Relaxed structures: Fm-3m LiH(100) on Pm-3m BaSnO3(100)

2 cells of LiH(100) on 1 of BaSnO3(100), with [010] along [010]; the film is strained by +3.3% and +3.3% in the plane and −1.4% along its normal. The learned potential PET-MAD placed the film on the substrate, for up to three pairs of terminations. DFT then relaxed up to 6 Å on each side of the interface, with the rest of the substrate held and the rest of the film rigid, and the same atoms of each slab alone.

The interface (5 Ba, 18 H, 18 Li, 15 O and 5 Sn atoms), relaxed in r2SCAN+rVV10:
61
Lattice="4.1233 0 0 0 4.1233 0 0 0 50.4" pbc="T T F"
O 2.059 2.06 7.003
Ba 0.001 4.122 7.127
Sn 2.061 2.059 9.041
O 0 2.06 9.063
O 2.062 4.122 9.063
O 2.061 2.062 11.112
Ba 4.121 4.12 11.141
O 2.062 0 13.175
O 0 2.062 13.175
Sn 2.062 2.062 13.175
Ba 0 0 15.237
O 2.062 2.062 15.237
O 2.062 0 17.299
O 0 2.062 17.299
Sn 2.062 2.062 17.299
Ba 0 0 19.36
O 2.062 2.062 19.36
O 2.063 0 21.424
O 0 2.062 21.424
Sn 2.062 2.062 21.413
Ba 0.001 0 23.524
O 2.063 2.062 23.467
Sn 2.063 2.063 25.489
O 2.063 0.001 25.554
O 0.001 2.062 25.554
H 2.064 2.062 27.437
Li 2.065 0.001 27.542
Li 0.002 2.061 27.541
H 0.002 0.002 27.804
H 2.065 0.001 29.643
H 0.003 2.063 29.643
Li 0.003 4.122 29.613
Li 2.064 2.063 29.725
H 0.004 0.002 31.638
Li 2.064 0.002 31.634
Li 0.003 2.061 31.634
H 2.065 2.062 31.638
Li 0.004 0.001 33.605
H 2.065 0.001 33.605
H 0.004 2.063 33.605
Li 2.065 2.063 33.605
H 0.004 0.001 35.573
Li 2.065 0.001 35.573
Li 0.004 2.063 35.573
H 2.065 2.063 35.573
Li 0.004 0.001 37.541
H 2.065 0.001 37.541
H 0.004 2.063 37.541
Li 2.065 2.063 37.541
H 0.004 0.001 39.509
Li 2.065 0.001 39.509
Li 0.004 2.063 39.509
H 2.065 2.063 39.509
Li 0.011 0.006 41.471
H 2.066 0.002 41.462
H 0.005 2.064 41.462
Li 2.072 2.068 41.471
H 0.007 0.001 43.447
Li 2.068 0.002 43.38
Li 0.006 2.063 43.38
H 2.068 2.063 43.447

The strained slab of Fm-3m LiH(100) alone (18 H and 18 Li atoms), relaxed in r2SCAN+rVV10:
36
Lattice="4.1233 0 0 0 4.1233 0 0 0 28.8" pbc="T T F"
H 0.009 0.002 6.512
H 2.07 2.064 6.512
Li 2.071 0.002 6.566
Li 0.009 2.064 6.566
Li 0.007 0.002 8.486
H 2.07 0.003 8.492
H 0.008 2.064 8.492
Li 2.069 2.064 8.486
H 0.008 0.003 10.453
Li 2.068 0.002 10.452
Li 0.007 2.063 10.452
H 2.069 2.064 10.453
Li 0.006 0.002 12.412
H 2.068 0.002 12.412
H 0.006 2.064 12.412
Li 2.068 2.064 12.412
H 0.006 0.002 14.38
Li 2.068 0.002 14.38
Li 0.006 2.064 14.38
H 2.068 2.064 14.38
Li 0.006 0.002 16.348
H 2.068 0.002 16.348
H 0.006 2.064 16.348
Li 2.068 2.064 16.348
H 0.006 0.002 18.316
Li 2.068 0.002 18.316
Li 0.006 2.064 18.316
H 2.068 2.064 18.316
Li 0.013 0.007 20.278
H 2.069 0.003 20.269
H 0.007 2.064 20.269
Li 2.075 2.068 20.278
Li 2.071 0.002 22.186
Li 0.009 2.064 22.186
H 0.009 0.002 22.254
H 2.071 2.063 22.254

The interface (5 Ba, 18 H, 18 Li, 15 O and 5 Sn atoms), relaxed in r2SCAN+rVV10:
61
Lattice="4.1233 0 0 0 4.1233 0 0 0 50.4" pbc="T T F"
Sn 2.06 2.06 6.82
O 4.122 2.059 6.802
O 2.064 4.122 6.802
O 2.062 2.061 8.847
Ba 4.122 4.12 8.793
O 0.001 2.061 10.903
Sn 2.062 2.06 10.908
O 2.064 4.122 10.903
Ba 0 0 12.963
O 2.062 2.062 12.963
O 2.062 0 15.025
O 0 2.062 15.025
Sn 2.062 2.062 15.025
Ba 0 0 17.086
O 2.062 2.062 17.086
O 2.062 0 19.148
O 0 2.062 19.148
Sn 2.062 2.062 19.148
Ba 0 0 21.188
O 2.062 2.062 21.206
O 2.062 0.001 23.252
O 0 2.062 23.252
Sn 2.062 2.062 23.278
Ba 0 0 25.198
O 2.062 2.064 25.314
Li 2.063 2.066 27.231
H 2.064 0.007 27.724
H 0.002 2.069 27.724
Li 0.002 0.011 28.152
H 0.002 0.009 29.919
Li 2.064 0.009 29.887
Li 0.002 2.071 29.887
H 2.064 2.07 29.912
Li 0.002 0.01 31.886
H 2.064 0.009 31.866
H 0.002 2.071 31.866
Li 2.064 2.071 31.855
H 0.002 0.01 33.846
Li 2.064 0.01 33.846
Li 0.002 2.072 33.846
H 2.064 2.072 33.846
Li 0.002 0.01 35.814
H 2.064 0.01 35.814
H 0.002 2.072 35.814
Li 2.064 2.072 35.814
H 0.002 0.01 37.782
Li 2.064 0.01 37.782
Li 0.002 2.072 37.782
H 2.064 2.072 37.782
Li 0.002 0.01 39.75
H 2.064 0.01 39.75
H 0.002 2.072 39.75
Li 2.064 2.072 39.75
H 0.003 0.011 41.703
Li 2.071 0.015 41.712
Li 0.009 2.077 41.712
H 2.065 2.072 41.703
Li 0.005 0.011 43.62
Li 2.067 2.072 43.62
H 2.067 0.01 43.688
H 0.005 2.072 43.688
